Relaxed surfaces of LiTi3S4 (P-3m1)

Miller indices refer to the conventional cell with roughly a = 3.4 Å, c = 12.3 Å. A slab's termination, or an adsorbate's site, needn't be the most stable one. Unless it was free, the lattice is the bulk crystal's, which may come from another functional.

A (0001) slab (2 Li, 8 S and 6 Ti atoms, net moment 0.6 μB), relaxed in r2SCAN:
16
Lattice="3.3607 0 0 0 5.8283 0 0 0 27.2887" pbc="T T F"
Li 1.68 2.881 7.76
S 0 1.929 9.041
S 1.68 4.852 8.972
Ti 0 5.756 10.444
Ti 1.68 2.973 10.518
S 1.68 0.953 12.057
S 0 3.899 12.088
Ti 1.68 2.913 13.644
Ti 0 5.827 13.644
S 0 1.928 15.201
S 1.68 4.873 15.231
Ti 0 0.071 16.844
Ti 1.68 2.854 16.771
S 0 3.898 18.247
S 1.68 0.974 18.317
Li 1.68 2.946 19.528

A (0001) slab (2 Li, 8 S and 6 Ti atoms), relaxed in r2SCAN with the first 8 atoms held:
16
Lattice="3.3607 0 0 0 5.8283 0 0 0 25.6327" pbc="T T F"
Ti 1.68 2.909 10.474
Ti 0 5.823 10.474
S 1.68 0.971 12.074
S 0 3.885 12.074
Ti 1.68 2.913 13.644
Ti 0 5.827 13.644
S 0 1.942 15.215
S 1.68 4.856 15.215
Li 0 0.001 7.616
Li 1.68 2.915 7.616
S 0 1.94 8.955
S 1.68 4.855 8.955
Ti 1.68 2.907 16.846
Ti 0 5.821 16.846
S 1.68 0.972 18.227
S 0 3.886 18.227

A (10-10) slab (8 Li, 32 S and 24 Ti atoms), relaxed in r2SCAN:
64
Lattice="6.7278 0 0 3.3624 12.5887 0 0 0 25.3753" pbc="T T F"
S 3.366 10.683 7.225
S 6.73 10.683 7.225
S 3.347 4.863 7.373
S 6.711 4.863 7.373
Li 5.042 12.446 8.136
Li 8.406 12.446 8.136
Ti 1.68 3.352 8.475
Ti 5.044 3.352 8.475
Ti 5.05 9.593 8.497
Ti 8.414 9.593 8.497
Ti 5.021 6.259 8.561
Ti 8.385 6.259 8.561
S 3.356 1.656 8.932
S 6.72 1.656 8.932
S 3.361 7.909 9.279
S 6.725 7.909 9.279
S 5.046 11.059 10.299
S 8.41 11.059 10.299
S 1.699 4.755 10.369
S 5.063 4.755 10.369
Ti 3.37 3.079 11.01
Ti 6.734 3.079 11.01
Ti 3.367 6.332 11.226
Ti 6.731 6.332 11.226
Ti 3.364 9.5 11.164
Ti 6.728 9.5 11.164
Li 3.371 0.046 11.27
Li 6.734 0.046 11.27
S 1.694 1.689 12.12
S 5.058 1.689 12.12
S 5.049 7.9 12.214
S 8.413 7.9 12.214
S 3.375 4.688 13.161
S 6.739 4.688 13.161
S 3.366 10.898 13.256
S 6.73 10.898 13.256
Ti 1.693 6.256 14.149
Ti 5.057 6.256 14.149
Li 5.054 12.542 14.105
Li 8.418 12.542 14.105
Ti 1.697 3.088 14.211
Ti 5.06 3.088 14.211
Ti 5.054 9.509 14.365
Ti 8.418 9.509 14.365
S 3.361 7.833 15.006
S 6.725 7.833 15.006
S 3.378 1.529 15.077
S 6.742 1.529 15.077
S 1.699 4.679 16.096
S 5.063 4.679 16.096
S 5.068 10.932 16.444
S 8.432 10.932 16.444
Ti 3.404 6.329 16.814
Ti 6.767 6.329 16.814
Ti 3.374 2.995 16.878
Ti 6.738 2.995 16.878
Ti 3.38 9.235 16.9
Ti 6.744 9.235 16.9
Li 3.382 0.142 17.239
Li 6.746 0.142 17.239
S 5.077 7.725 18.002
S 8.441 7.725 18.002
S 1.694 1.905 18.15
S 5.058 1.905 18.15

A (10-11) slab (8 Li, 32 S and 24 Ti atoms), relaxed in r2SCAN:
64
Lattice="6.7215 0 0 -1.6804 12.9212 0 0 0 26.0567" pbc="T T F"
S -0.001 4.255 7.55
S 3.36 4.258 7.557
Li -0.001 12.165 7.655
Ti 5.042 2.537 8.296
Ti 1.677 2.552 8.32
S 0.004 0.821 8.436
S 3.355 0.822 8.431
S 0 10.018 8.673
S 3.359 10.051 8.658
Ti 1.677 5.37 9.007
Ti 5.042 5.359 9.008
Ti 1.75 8.662 9.674
Ti 4.969 8.664 9.678
Li 1.74 11.608 10.007
Li 4.98 11.61 10.008
S 3.363 6.827 10.068
S -0.004 6.862 10.073
S 1.677 3.491 10.461
S 5.043 3.491 10.457
Ti -0.001 1.717 10.823
Ti 3.362 1.719 10.812
S 5.039 0.047 11.404
S 1.682 0.071 11.435
Ti 0.002 4.868 11.605
Ti 3.357 4.858 11.619
S 1.682 9.632 11.775
S 5.04 9.639 11.776
Ti 3.366 7.958 12.301
Ti -0.005 7.936 12.396
S 1.684 6.176 12.928
S 5.037 6.174 12.927
Li 3.358 10.936 13.049
Li 0.003 10.963 13.01
S 0.004 2.805 13.13
S 3.357 2.803 13.129
Ti 5.046 1.042 13.661
Ti 1.675 1.021 13.756
S 1.679 12.268 14.282
S 5.041 12.261 14.281
Ti 1.683 4.12 14.438
Ti 5.039 4.11 14.452
S 3.359 8.908 14.622
S 0.001 8.932 14.654
Ti 1.679 7.26 15.245
Ti 5.042 7.261 15.234
S -0.003 5.488 15.6
S 3.363 5.487 15.596
S 5.045 2.116 15.985
S 1.678 2.151 15.989
Li 5.103 10.29 16.049
Li 1.62 10.293 16.05
Ti 0.072 0.315 16.38
Ti 3.291 0.317 16.383
Ti -0.001 3.62 17.049
Ti 3.363 3.609 17.05
S 0.001 11.848 17.399
S 3.361 11.882 17.384
S 1.686 8.157 17.626
S 5.037 8.157 17.621
Ti 3.363 6.427 17.737
Ti -0.001 6.442 17.761
Li 3.361 9.735 18.402
S 1.681 4.721 18.5
S 5.042 4.724 18.507

A (10-12) slab (8 Li, 32 S and 24 Ti atoms), relaxed in r2SCAN:
64
Lattice="6.7278 0 0 -0.0079 13.8705 0 0 0 25.7073" pbc="T T F"
S 1.68 2.239 7.438
S 5.044 2.239 7.438
S 1.674 12.547 7.681
S 5.038 12.547 7.681
Ti 0.003 0.388 7.838
Ti 3.367 0.388 7.838
Li 1.688 10.241 8.992
Li 5.052 10.241 8.992
Ti 3.359 3.061 9.068
Ti 6.723 3.061 9.068
S 1.677 7.809 9.687
S 5.041 7.809 9.687
S 0.014 0.954 10.126
S 3.378 0.954 10.126
Ti 1.689 13.036 10.094
Ti 5.052 13.036 10.094
S 1.678 4.355 10.381
S 5.042 4.355 10.381
Ti 3.358 6.209 10.4
Ti 6.722 6.209 10.4
S 0.006 11.295 10.452
S 3.37 11.295 10.452
Li 0.002 8.956 11.364
Li 3.366 8.956 11.364
Ti 1.681 2.089 11.521
Ti 5.045 2.089 11.521
S 0.008 6.758 12.67
S 3.372 6.758 12.67
S 1.689 13.631 12.652
S 5.053 13.631 12.652
Ti 1.687 5.01 12.781
Ti 5.051 5.01 12.781
Ti 0.008 11.729 12.926
Ti 3.372 11.729 12.926
S 1.687 9.981 13.037
S 5.051 9.981 13.037
S 0.006 3.108 13.055
S 3.37 3.108 13.055
Ti 0.021 0.78 14.186
Ti 3.385 0.78 14.186
Li 1.692 7.783 14.343
Li 5.056 7.783 14.343
S 1.689 5.445 15.255
S 5.053 5.445 15.255
Ti 1.701 10.531 15.307
Ti 5.065 10.531 15.307
S 0.017 12.385 15.326
S 3.38 12.385 15.326
S 1.688 1.915 15.581
S 5.052 1.915 15.581
Ti 0.006 3.704 15.613
Ti 3.37 3.704 15.613
S 0.017 8.93 16.02
S 3.381 8.93 16.02
Ti 1.7 13.679 16.639
Ti 5.064 13.679 16.639
Li 0.007 6.498 16.715
Li 3.371 6.498 16.715
Ti 1.7 2.481 17.869
Ti 5.064 2.481 17.869
S 0.02 4.192 18.027
S 3.384 4.192 18.027
S 0.022 0.63 18.269
S 3.386 0.63 18.269
